Relaxed structures: amorphous SiO2/HfO2 with an oxide layer of 75% Sr and 25% Be

Each slab has the added oxide between SiO2 below and HfO2 above. Learned potentials melted, quenched and relaxed it. DFT then relaxed only its middle, for up to 12 steps.

A slab (Be2Hf24O104Si24Sr6), relaxed in r2SCAN:
160
Lattice="10.5 0 0 0 10.5 0 0 0 30" pbc="T T F"
O 4.485 0.013 5.4
O 4.401 7.62 5.463
O 4.502 2.638 5.947
O 2.312 8.982 6.04
Si 3.951 9.093 5.999
O 3.802 5.15 6.142
Si 5.057 1.201 6.397
O 6.688 1.162 6.562
Si 4.222 6.594 6.744
O 2.048 3.235 6.775
Si 3.596 3.694 6.791
O 0.42 6.954 7.177
Si 1.615 8.083 7.25
O 8.996 0.065 7.449
O 10.227 4.294 7.4
O 5.656 6.439 7.486
O 4.698 9.013 7.463
O 8.428 6.353 7.676
O 2.917 7.122 7.658
Si 7.608 0.792 7.878
O 4.47 0.941 7.915
Si 0.862 3.185 7.875
Si 9.959 5.845 7.916
O 0.477 1.61 8.058
O 0.916 9.347 8.05
Si 10.395 0.1 8.311
O 4.059 3.789 8.338
Si 6.963 6.134 8.378
Si 5.059 10.08 8.611
O 8.03 2.126 8.75
O 6.933 4.547 8.669
O 6.671 10.283 8.777
O 1.39 3.783 9.302
O 10.212 5.733 9.539
Si 7.321 3.319 9.62
O 6.992 7.116 9.682
Si 4.497 3.921 9.893
O 4.089 9.775 9.872
O 10.064 10.486 9.901
O 5.759 2.77 10.12
Si 0.941 4.969 10.323
O 5.012 5.295 10.454
O 2.079 5.961 10.664
Sr 3.896 7.34 10.764
O 2.265 1.168 10.871
O 8.06 3.796 10.888
O 3.514 3.334 11.073
O 8.397 8.901 11.141
Si 3.513 0.149 11.171
Si 7.433 7.587 11.225
Si 9.552 10.017 11.378
Si 2.112 2.674 11.543
O 0.818 3.707 11.508
Be 5.533 2.116 11.605
O 4.82 0.804 11.781
O 6.044 7.988 11.973
O 8.152 6.451 12.088
O 2.955 9.449 12.102
O 0.333 9.365 12.217
O 8.912 0.672 12.267
Sr 9.154 3.042 12.69
Sr 6.235 5.21 12.688
O 6.261 2.645 12.818
Si 1.671 8.893 12.947
O 1.988 7.303 12.96
O 2.076 2.36 13.15
O 10.399 5.644 13.211
Sr 6.839 10.117 13.375
Be 8.915 6.156 13.537
Si 1.178 6.216 13.902
O 2.16 4.876 14.223
O 8.188 4.815 14.254
Si 5.89 2.637 14.427
Si 1.621 3.304 14.406
O 8.904 7.34 14.538
O 1.794 9.344 14.523
O 5.077 4.046 14.638
O 5.019 1.318 14.808
O 0.073 3.081 14.797
O 8.57 9.878 15.086
O 7.318 2.459 15.165
O 1.101 7.033 15.316
O 3.622 7.026 15.467
Sr 0.031 0.445 15.647
O 2.556 2.86 15.639
Si 8.465 8.371 15.632
Si 2.524 8.31 15.714
Hf 8.649 3.815 15.893
Hf 3.726 4.836 16.031
O 6.852 8.156 15.953
O 3.862 9.38 16.004
Hf 3.804 1.2 16.441
Hf 5.14 7.828 16.747
O 9.444 2.12 17.045
O 9.768 5.145 17.072
O 5.151 5.766 17.12
O 9.382 8.248 17.069
O 4.355 3.166 17.237
O 2.113 5.309 17.188
O 1.871 8.331 17.224
O 1.994 0.795 17.303
Hf 0.665 6.643 17.43
O 7.441 4.137 17.538
Sr 1.206 3.162 17.911
O 4.525 0.557 18.109
O 7.509 10.382 18.202
Hf 5.55 4.097 18.63
O 5.171 8.566 18.562
Hf 8.585 1.662 18.745
Hf 8.588 5.157 18.935
O 7.619 6.973 18.879
Hf 8.576 8.825 18.932
Hf 2.577 10.465 19.134
O 6.644 2.086 19.295
O 10.376 6.314 19.334
Hf 5.914 0.174 19.563
O 9.622 0.174 19.601
O 9.6 3.277 19.6
O 4.495 5.652 19.601
O 1.766 4.283 19.949
O 6.992 4.571 20.038
O 1.517 9.129 20.015
Hf 5.666 7.233 20.067
O 1.741 1.451 20.162
O 4.518 3.192 20.234
O 7.008 9.069 20.403
O 4.111 0.247 20.558
O 9.544 8.312 20.689
Hf 3.319 4.8 21.127
Hf 0.636 3.133 21.165
O 4.357 8.013 21.258
Hf 0.3 6.689 21.494
Hf 0.174 10.055 21.453
Hf 6.035 3.103 21.587
O 6.801 6.756 21.646
O 6.832 1.014 21.677
O 2.288 6.385 21.822
Hf 3.191 1.294 22.057
O 10.381 4.718 22.103
Hf 8.054 8.337 22.139
O 10.34 1.55 22.2
O 2.439 3.222 22.229
O 5.073 4.846 22.331
O 7.861 3.425 22.395
O 1.906 10.349 22.361
O 0.819 8.26 22.609
Hf 2.911 8.418 22.612
O 9.117 6.759 22.845
O 8.996 10.016 22.756
O 4.907 2.036 22.881
Hf 5.947 0.101 23.294
Hf 8.629 1.674 23.315
O 4.027 10.15 23.313
Hf 5.715 6.559 23.354
Hf 8.753 4.801 23.53
O 6.513 8.629 23.465
O 3.961 7.29 23.857
O 7.099 5.56 24.328
O 9.352 3.146 24.434
O 7.187 0.982 24.485

A slab (Be2Hf24O104Si24Sr6), relaxed in r2SCAN:
160
Lattice="10.5 0 0 0 10.5 0 0 0 29" pbc="T T F"
O 0.985 2.749 5.381
O 1.237 5.369 5.507
O 4.037 5.784 5.578
O 2.299 7.861 5.732
O 2.121 0.061 5.755
O 10.129 0.573 5.755
O 9.185 4.072 5.963
Si 1.067 1.28 6.09
O 7.373 2.01 6.143
Si 0.334 4.105 6.078
O 6.572 4.59 6.066
Si 2.515 6.272 6.055
O 6.233 7.219 6.126
O 8.583 8.67 6.06
Si 5.492 5.781 6.392
Si 7.741 3.559 6.594
Si 1.964 9.177 6.63
O 6.373 9.893 6.599
Si 9.562 9.841 6.668
Si 7.108 8.425 6.759
Si 7.122 0.737 7.158
O 0.416 9.106 7.18
O 8.574 0.166 7.685
O 1.441 1.63 7.659
O 0.587 4.054 7.678
O 2.531 6.176 7.673
O 5.068 5.57 7.953
O 2.905 9.26 7.956
O 7.752 3.458 8.25
O 3.155 3.699 8.223
O 7.347 8.009 8.318
O 6.284 1.317 8.414
Si 1.657 3.068 8.395
Si 3.575 5.255 8.507
Sr 9.427 4.645 9.377
Si 2.707 9.55 9.554
Si 6.752 2.227 9.708
Si 8.078 8.216 9.725
O 9.649 8.567 9.652
O 1.141 2.917 9.916
O 2.143 0.515 9.965
O 5.536 3.277 10.116
O 3.337 5.708 10.053
O 1.703 8.431 10.181
O 4.167 9.348 10.229
O 7.312 9.424 10.312
O 8.182 2.764 10.488
O 7.983 6.83 10.595
O 6.465 1.138 10.947
Si 1.236 1.527 10.906
Si 0.245 8.303 10.867
O 10.456 6.692 11.154
O 10.29 1.054 11.251
Si 7.004 10.275 11.6
Si 5.213 3.385 11.714
O 8.994 4.76 11.714
Si 3.451 5.961 11.698
Si 8.995 6.384 11.844
Si 4.354 9.062 11.825
Si 8.209 3.362 11.998
O 4.093 7.454 12.03
O 4.417 4.719 12.105
O 2.093 1.914 12.216
O 0.068 9.062 12.261
O 6.674 3.624 12.434
O 5.82 9.468 12.366
Be 9.845 0.128 12.466
Be 3.389 1.109 12.474
O 4.572 2.147 12.519
O 3.346 10.037 12.647
O 8.213 10.395 12.597
O 2.228 5.849 12.706
O 9.006 2.808 13.253
O 8.661 6.816 13.293
O 10.09 0.531 14.069
Sr 2.242 3.631 14.106
Sr 2.188 7.98 14.126
Si 9.515 1.928 14.604
Sr 5.956 2.503 14.593
Sr 8.927 8.858 14.585
O 6.325 4.899 15.177
Sr 8.971 5.323 15.228
O 0.186 2.832 15.337
O 8.109 1.941 15.475
O 3.873 2.6 15.481
O 4.447 7.088 15.502
O 0.313 7.414 15.463
Si 5.891 6.351 15.691
O 7.217 7.331 15.664
O 2.331 8.854 17.144
O 2.137 1.091 17.336
O 5.806 1.468 17.305
O 2.114 3.658 17.288
O 9.164 8.866 17.254
Hf 3.746 2.329 17.384
O 9.276 3.643 17.359
O 5.796 6.254 17.39
O 9.193 6.333 17.425
O 2.268 6.367 17.382
Hf 0.526 7.62 17.421
O 5.752 8.894 17.401
O 9.413 1.054 17.457
Hf 7.745 2.223 17.562
Hf 3.945 7.707 17.612
Hf 0.503 2.455 17.668
Hf 7.525 7.75 17.748
O 4.166 3.903 18.668
O 7.277 3.864 18.729
Hf 2.226 5.022 18.837
Hf 2.242 10.236 18.844
Hf 5.716 10.356 18.843
Hf 9.263 5.01 18.905
Hf 9.325 10.183 18.912
Hf 5.73 5.061 19.006
O 0.54 9.087 18.978
O 3.98 9.141 19.105
O 0.491 3.855 19.177
O 7.501 9.188 19.184
O 3.993 1.143 19.265
O 7.551 1.166 19.301
O 0.489 6.36 19.278
O 4.008 6.418 19.329
O 0.548 1.141 19.373
O 7.495 6.402 19.376
O 2.251 -0.001 21.005
O 5.76 0.003 21.003
O 9.261 0.002 20.998
O 2.249 5.251 21.007
O 5.758 5.256 21.003
O 9.255 5.256 21.009
O 2.253 2.524 21.205
O 5.756 2.527 21.195
O 9.255 2.53 21.197
O 2.263 7.777 21.202
O 5.763 7.779 21.193
O 9.266 7.777 21.201
Hf 0.502 1.409 21.488
Hf 4.006 1.412 21.49
Hf 7.508 1.412 21.484
Hf 0.512 6.66 21.495
Hf 4.012 6.663 21.488
Hf 7.512 6.663 21.489
Hf 2.254 3.995 22.59
Hf 5.757 3.997 22.584
Hf 9.255 3.996 22.59
Hf 2.264 9.245 22.59
Hf 5.765 9.245 22.585
Hf 9.265 9.248 22.586
O 0.507 0.034 22.959
O 4.009 0.036 22.958
O 7.517 0.036 22.954
O 0.5 2.843 23.017
O 4.008 2.847 23.015
O 7.504 2.846 23.013
O 0.506 5.285 22.967
O 4.005 5.287 22.956
O 7.503 5.288 22.962
O 0.517 8.092 23.022
O 4.019 8.095 23.017
O 7.512 8.096 23.015

A slab (Be2Hf24O104Si24Sr6), relaxed in r2SCAN:
160
Lattice="10.5 0 0 0 10.5 0 0 0 29" pbc="T T F"
O 5.09 1.649 5.373
O 2.459 2.173 5.388
O 3.092 10.142 5.355
O 7.808 2.2 5.638
O 2.63 7.328 5.662
Si 3.602 1.123 5.858
O 6.095 4.151 5.899
O 10.441 2.784 5.953
O 2.141 4.635 6.046
O 9.418 0.23 6.116
Si 6.279 2.517 6.089
O 0.182 6.115 6.108
Si 3.26 8.761 6.205
Si 1.507 3.139 6.285
Si 9.194 1.832 6.414
Si 1.749 6.162 6.438
O 4.846 8.746 6.429
O 8.343 5.433 6.545
O 9.32 8.074 6.672
O 6.265 6.781 6.845
Si 6.777 5.261 6.89
Si 9.443 6.507 7.044
O 7.219 9.412 6.968
Si 8.832 9.543 7.069
Si 6.088 8.315 7.335
O 3.617 1.126 7.489
O 6.202 2.205 7.688
O 2.619 8.9 7.683
O 1.699 2.822 7.88
O 8.988 1.961 8.039
O 1.749 6.509 8.046
O 6.53 4.688 8.389
Si 3.077 2.262 8.516
O 4.138 3.494 8.616
O 9.324 9.931 8.567
O 9.465 6.393 8.676
Si 5.746 3.326 8.766
Si 2.61 7.685 8.758
O 5.972 8.357 8.968
Si 9.609 0.899 9.127
O 3.969 6.852 9.071
O 0.639 0.809 9.603
Si 5.06 7.525 10.029
O 2.794 1.974 10.065
O 1.881 8.142 10.127
Si 9.511 5.788 10.182
O 8.755 1.37 10.415
O 6.163 3.081 10.383
O 9.254 4.16 10.352
O 5.784 6.255 10.706
Si 1.483 1.43 10.861
O 0.37 6.19 10.916
O 8.341 6.607 10.932
O 4.64 8.601 11.073
Si 9.286 2.739 11.18
Sr 6.722 9.946 11.411
O 0.357 2.455 11.547
Si 1.097 7.569 11.462
Si 7.001 6.355 11.765
O 2.164 0.495 11.949
O 0.03 8.71 11.945
Si 6.592 3.418 11.95
O 8.077 2.739 12.277
O 7.027 4.908 12.496
O 4.97 0.312 12.688
O 1.94 7.148 12.731
O 6.709 7.5 12.839
Si 3.423 0.51 13.04
O 3.391 4.648 13.04
O 5.543 2.959 13.072
Sr 4.192 7.638 13.181
O 8.361 9.629 13.214
Si 9.811 8.91 13.419
O 3.261 1.98 13.763
Si 4.069 3.415 13.788
O 2.98 9.747 13.966
O 9.45 7.469 14.118
Sr 1.78 5.589 14.54
O 0.231 9.786 14.514
Hf 7.485 7.995 14.769
O 9.055 1.861 14.941
Be 1.751 9.78 14.891
Sr 6.316 0.759 14.963
O 5.522 8.691 14.956
Sr 8.361 4.124 15.093
O 4.231 3.846 15.348
O 7.294 6.305 15.788
O 8.071 9.486 15.902
O 6.598 2.88 16.047
Hf 9.433 0.418 16.056
O 2.816 7.138 16.179
Be 5.39 3.788 16.297
O 2.314 9.911 16.289
Hf 4.179 8.833 16.444
O 5.088 0.101 17.047
O 0.78 4.955 17.441
O 5.469 7.6 17.522
O 0.216 0.857 17.587
O 8.206 1.228 17.574
O 5.617 4.436 17.692
O 8.391 4.473 17.678
Hf 6.89 6.113 17.812
Hf 1.711 6.638 17.881
O 0.594 8.296 17.86
Hf 7.184 2.869 18.075
Hf 1.809 10.278 18.207
O 3.426 9.032 18.501
O 8.494 6.878 18.638
O 3.018 1.248 18.802
Hf 4.851 0.519 18.991
Hf 10.035 4.407 19.139
O 3.219 6.268 19.084
Hf 9.545 1.036 19.32
Sr 3.554 3.813 19.298
O 5.751 2.276 19.409
Hf 4.673 7.656 19.417
Hf 9.71 8.185 19.363
O 8.63 9.799 19.383
O 8.586 2.828 19.583
O 0.653 2.849 19.684
O 0.477 6.202 19.733
O 6.047 6.238 19.757
O 5.727 9.468 19.832
O 0.677 9.886 19.838
O 4.667 0.923 21.433
O 9.918 0.928 21.421
O 4.663 4.417 21.435
O 9.913 4.423 21.421
O 4.664 7.914 21.434
O 9.915 7.925 21.423
O 1.947 0.922 21.617
O 7.196 0.92 21.627
O 1.943 4.427 21.619
O 7.19 4.418 21.635
O 1.945 7.925 21.619
O 7.193 7.92 21.63
Hf 0.829 2.674 21.9
Hf 6.079 2.668 21.921
Hf 0.828 6.175 21.903
Hf 6.079 6.169 21.921
Hf 0.83 9.675 21.903
Hf 6.082 9.67 21.917
Hf 3.413 0.921 23.014
Hf 8.671 0.921 23.012
Hf 3.412 4.422 23.015
Hf 8.67 4.419 23.013
Hf 3.412 7.921 23.015
Hf 8.669 7.921 23.013
O 2.266 2.673 23.43
O 4.708 2.668 23.394
O 7.523 2.668 23.447
O 9.966 2.674 23.379
O 2.266 6.175 23.434
O 4.709 6.166 23.394
O 7.524 6.172 23.443
O 9.965 6.172 23.38
O 2.265 9.673 23.437
O 4.708 9.67 23.384
O 7.522 9.672 23.443
O 9.964 9.676 23.378

A slab (Be2Hf24O104Si24Sr6), relaxed in r2SCAN:
160
Lattice="10.5 0 0 0 10.5 0 0 0 29" pbc="T T F"
O 4.387 8.602 5.362
O 2.157 7.042 5.501
O 7.006 9.18 5.527
O 1.742 9.541 5.58
O 4.971 0.527 5.772
O 9.665 8.575 5.789
Si 2.89 8.423 5.937
Si 5.517 9.542 6.078
O 5.868 2.868 6.216
O 2.182 4.626 6.241
O 10.315 5.756 6.181
O 10.125 0.453 6.309
O 7.888 6.806 6.285
O 8.047 4.34 6.386
Si 8.16 8.385 6.36
Si 0.329 9.527 6.399
O 3.144 2.26 6.524
Si 1.388 6 6.479
Si 4.702 1.822 6.683
O 0.4 2.81 6.7
Si 8.85 5.644 6.85
Si 1.938 3.24 7.004
Si 7.188 3.207 7.108
Si 9.874 1.693 7.281
O 8.286 2.009 7.263
O 3.113 8.473 7.554
O 5.635 9.435 7.691
O 0.643 9.047 7.937
O 1.496 6.551 8.01
O 8.072 8.752 7.954
O 4.987 1.571 8.275
O 8.966 5.626 8.473
Si 1.843 8.073 8.478
O 1.97 3.516 8.589
O 6.578 3.609 8.577
O 10.328 1.296 8.766
Si 6.776 9.222 8.818
Si 5.405 2.819 9.309
O 7.066 0.169 9.403
O 4.292 3.953 9.592
Si 2.742 3.67 10.018
O 6.3 8.248 9.995
Si 9.025 5.84 10.065
O 1.81 8.357 10.072
Si 9.973 0.757 10.28
O 9.976 7.123 10.345
O 9.824 9.636 10.255
O 7.504 6.002 10.628
O 6.057 2.235 10.676
Si 7.075 0.917 10.82
O 9.797 4.634 10.841
O 1.96 4.872 10.801
Si 0.265 8.444 10.776
O 8.621 1.419 10.925
O 2.9 2.434 11.036
O 0.66 0.941 11.328
Si 6.678 7.259 11.287
Sr 4.316 9.326 11.626
Si 0.643 4.744 11.767
O 6.375 0.139 12.005
O 5.311 7.187 12.081
O 7.845 7.949 12.211
O 0.661 8.546 12.341
Hf 1.844 1.732 12.635
O 0.795 3.481 12.746
O 0.534 5.993 12.779
O 3.323 0.416 13.201
Sr 5.707 2.14 13.319
Si 0.523 7.43 13.535
Si 7.969 7.907 13.816
O 9.534 7.617 14.204
O 3.621 2.934 14.302
O 7.15 6.693 14.512
O 7.561 9.311 14.469
O 1.383 1.495 14.62
O 1.548 7.477 14.72
O 7.274 3.096 14.88
O 5.22 0.53 15.138
Hf 3.204 0.852 15.229
Sr 0.664 3.782 15.254
Sr 3.84 7.25 15.411
O 5.122 4.749 15.582
Si 3.815 3.821 15.651
Hf 7.074 5.109 15.71
O 2.672 4.95 15.835
O 9.011 4.638 15.883
Hf 6.59 9.958 16.033
O 2.915 9.637 16.146
Hf 8.294 2.612 16.506
Sr 9.756 6.85 16.618
O 3.661 2.596 16.792
O 7.343 0.968 17.035
O 5.577 8.571 17.017
O 10.197 2.398 17.186
Be 2.367 5.485 17.331
O 7.13 6.23 17.417
O 8.143 8.965 17.354
O 0.819 5.226 17.546
O 7.123 3.671 17.622
O 2.797 7.111 17.586
Hf 2.032 9.187 17.857
O 0.107 8.693 18.023
O 1.59 0.571 18.334
O 3.47 4.816 18.389
Si 9.215 9.338 18.548
Hf 6.665 7.906 18.58
Hf 3.724 2.781 18.905
O 9.264 0.38 19.002
Hf 0.198 1.787 18.974
O 4.283 0.858 19.119
Hf 7.146 4.891 19.207
O 8.92 5.882 19.212
Hf 0.175 5.032 19.394
Sr 6.765 1.024 19.469
O 5.688 6.32 19.501
Hf 3.493 6.554 19.476
O 2.884 8.781 19.587
O 1.773 3.11 19.684
O 8.491 8.514 19.728
O 5.527 3.346 19.77
O 9.261 3.313 19.754
O 5.47 9.027 19.789
Be 4.085 9.946 19.841
O 1.683 6.238 19.992
O 0.234 4.782 21.45
O 0.242 10.033 21.445
O 3.741 10.028 21.446
O 7.236 10.032 21.449
O 3.735 4.783 21.451
O 7.236 4.779 21.45
O 0.235 2.257 21.643
O 3.738 2.255 21.637
O 7.233 2.254 21.641
O 0.232 7.506 21.644
O 3.735 7.503 21.647
O 7.239 7.502 21.638
Hf 1.986 3.372 21.93
Hf 5.484 3.374 21.932
Hf 8.984 3.372 21.932
Hf 1.985 8.619 21.929
Hf 5.488 8.62 21.93
Hf 8.985 8.622 21.929
Hf 0.237 0.784 23.03
Hf 3.738 0.784 23.028
Hf 7.234 0.786 23.032
Hf 0.23 6.034 23.035
Hf 3.732 6.034 23.037
Hf 7.236 6.036 23.034
O 1.983 4.738 23.405
O 5.482 4.742 23.407
O 8.983 4.742 23.405
O 1.99 9.988 23.401
O 5.489 9.991 23.403
O 8.989 9.995 23.397
O 1.989 1.93 23.453
O 5.483 1.935 23.46
O 8.983 1.935 23.459
O 1.979 7.18 23.459
O 5.488 7.183 23.457
O 8.981 7.186 23.465

A slab (Be2Hf24O104Si24Sr6), relaxed in r2SCAN:
160
Lattice="10.5 0 0 0 10.5 0 0 0 29" pbc="T T F"
O 1.002 2.716 5.431
O 2.104 0.169 5.494
O 9.487 4.816 5.548
O 2.278 7.878 5.453
O 1.642 5.239 5.56
O 3.65 2.209 5.696
O 10.461 9.365 5.755
Si 2.14 1.703 6.046
Si 0.465 4.179 5.973
Si 1.547 9.244 6.035
O 4.192 6.049 6.138
O 9.032 7.354 6.139
O 7.857 9.764 6.102
O 6.905 5.936 6.196
Si 2.596 6.413 6.158
O 5.622 3.816 6.295
Si 8.516 5.862 6.409
O 6.033 1.217 6.468
Si 4.952 2.414 6.644
Si 9.152 8.893 6.567
Si 5.515 5.344 6.811
Si 6.982 0.121 7.17
O 0.287 3.91 7.563
O 1.738 9.137 7.638
O 2.01 1.713 7.682
O 2.138 6.531 7.713
O 8.753 5.523 7.973
O 6.092 9.52 8
O 8.085 0.843 8.153
O 4.447 2.524 8.194
O 9.304 9.105 8.203
O 5.449 5.414 8.447
Si 2.284 7.912 8.535
O 3.814 0.083 8.562
Si 3.244 1.565 8.724
Si 9.769 4.477 8.664
O 3.886 8.082 8.784
Si 4.805 9.402 8.971
Si 8.909 10.351 9.184
O 8.85 3.368 9.432
O 7.115 7.292 9.489
O 0.216 5.115 9.811
Si 6.143 6.012 9.788
O 1.424 7.768 9.87
O 10.138 0.369 10.128
O 2.739 2.002 10.162
O 7.866 9.734 10.26
O 7.019 4.907 10.546
O 5.144 9.381 10.562
Si 7.854 8.161 10.665
Si 8.083 3.708 10.844
O 5.021 6.601 10.836
O 9.366 7.648 10.847
Si 0.462 7.705 11.162
Si 0.302 4.864 11.415
Si 5.254 8.043 11.608
Si 0.114 0.096 11.695
Si 2.301 2.355 11.69
O 7.343 2.59 11.662
O 1.491 3.804 11.79
O 9.312 4.319 11.829
O 0.763 9.115 11.893
O 0.757 6.327 11.997
O 6.87 8.08 11.956
O 1.235 1.186 12.122
Sr 5.693 0.969 12.336
O 3.596 2.405 12.595
O 9.381 0.141 12.723
O 4.261 8.296 12.773
Sr 3.537 4.852 13.802
Sr 7.893 3.708 14.076
O 7.621 1.319 14.199
Si 9.043 0.467 14.298
Be 4.331 8.767 14.291
O 7.881 6.29 14.401
O 5.119 10.229 14.462
O 10.097 4.867 14.727
O 10.23 1.214 15.046
O 5.589 4.441 14.965
O 2.902 8.926 15.039
O 4.956 7.427 15.134
O 8.373 9.71 15.132
Sr 2.182 0.672 15.179
Si 9.136 5.934 15.427
O 3.184 2.921 15.479
Hf 6.545 0.281 15.655
Hf 6.402 6.208 15.806
O 2.689 5.785 15.857
O 9.735 7.32 16.07
Sr 1.065 3.859 16.277
Be 8.664 8.6 16.284
Hf 3.285 7.562 16.372
O 6.189 2.075 16.528
O 8.206 5.146 16.55
Hf 4.626 3.381 16.677
O 7.215 7.896 16.746
O 5.578 5.178 17.433
O 1.302 1.46 17.518
O 9.577 9.389 17.468
O 6.717 10.23 17.513
O 1.827 8.231 17.722
O 0.245 5.413 17.991
O 4.558 8.147 18.025
Hf 10.317 7.48 18.137
Hf 10.063 0.648 18.205
O 4.33 1.837 18.237
O 3.269 4.156 18.298
O 8.435 1.774 18.488
Hf 6.671 8.41 18.684
Hf 6.399 1.387 18.77
O 8.549 7.354 18.936
Sr 8.367 4.757 19.05
Hf 2.498 1.496 19.219
Hf 1.759 5.089 19.312
Hf 4.936 5.138 19.302
Hf 2.919 8.372 19.404
O 3.292 10.274 19.539
O 3.391 6.367 19.623
O 0.635 0.074 19.707
O 6.051 3.406 19.665
O 6.088 6.693 19.736
O 1.117 3.233 19.762
O 0.943 7.001 19.814
O 6.201 10.182 19.791
O 7.422 1.546 21.396
O 2.175 1.551 21.408
O 2.178 5.048 21.415
O 7.425 5.053 21.399
O 2.175 8.543 21.408
O 7.423 8.545 21.403
O 4.895 1.539 21.596
O 10.15 1.549 21.598
O 4.9 5.042 21.605
O 10.152 5.046 21.602
O 4.899 8.54 21.602
O 10.15 8.547 21.596
Hf 0.768 3.297 21.897
Hf 6.011 3.291 21.88
Hf 0.769 6.796 21.893
Hf 6.017 6.792 21.89
Hf 0.766 10.296 21.888
Hf 6.013 10.292 21.885
Hf 3.431 1.538 22.993
Hf 8.678 1.546 22.982
Hf 3.434 5.039 22.998
Hf 8.678 5.046 22.985
Hf 3.431 8.538 22.994
Hf 8.681 8.546 22.985
O 7.386 3.298 23.348
O 2.139 3.291 23.372
O 4.582 3.286 23.415
O 9.826 3.295 23.418
O 2.139 6.798 23.37
O 4.582 6.788 23.421
O 7.388 6.797 23.364
O 9.828 6.798 23.411
O 2.139 10.295 23.359
O 4.582 10.288 23.418
O 7.387 10.302 23.354
O 9.828 10.296 23.411

A slab (Be2Hf24O104Si24Sr6), relaxed in r2SCAN:
160
Lattice="10.5 0 0 0 10.5 0 0 0 29" pbc="T T F"
O 3.56 4.599 5.448
O 1.228 3.155 5.651
O 6.222 5.467 5.702
O 5.62 2.829 5.774
O 1.014 5.761 5.801
O 0.452 0.403 6.045
Si 5.069 4.354 6.095
Si 2.032 4.522 6.1
O 8.871 6.285 6.116
O 6.392 0.08 6.159
O 6.923 8.059 6.223
O 0.21 8.219 6.306
Si 7.275 6.494 6.457
Si 0.953 1.858 6.612
Si 10.4 6.647 6.602
Si 6.131 1.59 6.726
Si 7.186 9.444 7.038
Si 10.399 9.663 6.978
O 8.786 9.761 7.149
O 2.431 1.623 7.221
O 7.603 1.926 7.285
O 10.278 2.245 7.666
O 4.848 4.446 7.701
O 2.263 4.556 7.712
O 5.017 1.381 7.88
O 8.531 4.134 8.041
O 7.056 6.276 8.049
Si 8.781 2.547 8.173
O 0.083 6.417 8.212
Si 3.51 1.493 8.414
O 0.661 9.747 8.424
O 6.623 9.384 8.573
Si 3.548 4.322 8.671
Si 7.683 5.137 8.98
O 3.064 0.186 9.223
O 3.448 2.837 9.318
O 8.477 2.115 9.618
Si 10.411 5.558 9.628
Si 1.455 10.461 9.643
O 0.869 1.424 9.928
O 3.651 5.395 9.859
O 0.255 3.969 9.991
O 8.844 5.74 9.957
O 6.658 4.495 10.053
Si 6.827 9.402 10.189
O 0.878 6.425 10.587
O 7.692 8.104 10.643
O 7.619 0.158 10.853
Si 0.496 2.636 10.986
O 5.396 9.37 11.013
O 1.361 9.574 10.986
Si 8.179 1.649 11.095
Si 4.134 5.615 11.393
O 5.137 6.855 11.574
O 6.888 2.461 11.669
Si 6.599 4.085 11.652
O 9.613 2.04 11.76
O 4.934 4.262 11.891
O 1.691 2.781 12.018
Sr 3.915 1.835 12.113
Si 1.244 6.212 12.138
Si 8.259 8.087 12.191
O 9.447 9.229 12.164
O 2.838 5.831 12.331
Si 5.312 8.323 12.305
Si 0.548 9.17 12.339
O 7.341 4.788 12.842
O 1.136 7.716 12.799
O 0.432 5.13 12.929
O 8.931 6.869 12.893
O 6.84 8.444 13.014
O 4.282 8.547 13.478
O 0.875 10.15 13.548
O 5.016 2.345 14.138
Hf 9.219 5.335 14.225
O 2.765 1.178 14.325
O 9.334 3.435 14.391
Sr 1.264 3.35 14.468
Be 4.262 1.266 14.845
Sr 5.787 4.462 14.79
Si 1.541 0.279 14.884
Sr 2.33 7.427 15.029
Sr 5.746 8.348 15.506
O 0.462 5.614 15.562
O 7.813 5.742 15.612
O 0.489 1.229 15.701
O 4.747 0.173 15.773
O 4.335 6.188 15.751
Sr 8.344 2.052 15.896
O 1.828 9.654 16.002
O 6.533 3.767 17.112
O 2.705 1.705 17.44
O 9.55 3.993 17.372
O 2.516 4.411 17.351
O 2.349 6.955 17.51
Hf 7.832 5.324 17.633
Hf 0.663 5.418 17.589
O 9.488 6.696 17.646
Hf 1.022 0.431 17.686
Hf 4.467 0.389 17.704
Hf 4.077 5.758 17.674
O 6.116 6.516 17.729
O 6.465 1.109 17.808
O 5.221 9.055 17.823
O 9.405 1.081 17.864
Be 7.87 0.456 18.532
O 0.464 9.18 18.543
O 2.818 9.939 18.558
O 7.858 9.32 18.79
O 4.477 4.133 18.944
Hf 6.198 2.844 18.982
Hf 2.662 3.021 18.977
Hf 9.601 2.811 19.099
Hf 6.184 7.968 19.116
Hf 9.458 8.021 19.125
Hf 2.317 8.146 19.122
O 0.822 4.04 19.182
O 7.862 4.036 19.296
O 0.922 1.542 19.477
O 4.398 1.627 19.498
O 4.199 7.057 19.466
O 0.747 6.832 19.597
O 7.824 6.777 19.605
O 7.864 1.539 19.696
O 2.565 2.766 21.226
O 6.067 2.769 21.223
O 9.559 2.772 21.227
O 2.581 8.015 21.219
O 6.074 8.018 21.219
O 9.567 8.02 21.225
O 2.57 0.24 21.415
O 6.074 0.243 21.414
O 9.572 0.242 21.417
O 2.573 5.488 21.418
O 6.073 5.49 21.421
O 9.573 5.493 21.428
Hf 0.821 1.355 21.708
Hf 4.321 1.357 21.703
Hf 7.821 1.361 21.706
Hf 0.826 6.603 21.708
Hf 4.325 6.606 21.705
Hf 7.822 6.609 21.711
Hf 2.571 4.019 22.811
Hf 6.07 4.02 22.811
Hf 9.569 4.02 22.815
Hf 2.575 9.268 22.804
Hf 6.074 9.271 22.803
Hf 9.572 9.272 22.808
O 0.815 2.724 23.181
O 4.32 2.726 23.178
O 7.814 2.727 23.184
O 0.825 5.165 23.241
O 4.319 5.169 23.236
O 7.82 5.17 23.24
O 0.83 7.974 23.175
O 4.329 7.976 23.176
O 7.819 7.979 23.183
O 0.823 10.415 23.234
O 4.322 10.419 23.228
O 7.824 10.421 23.231
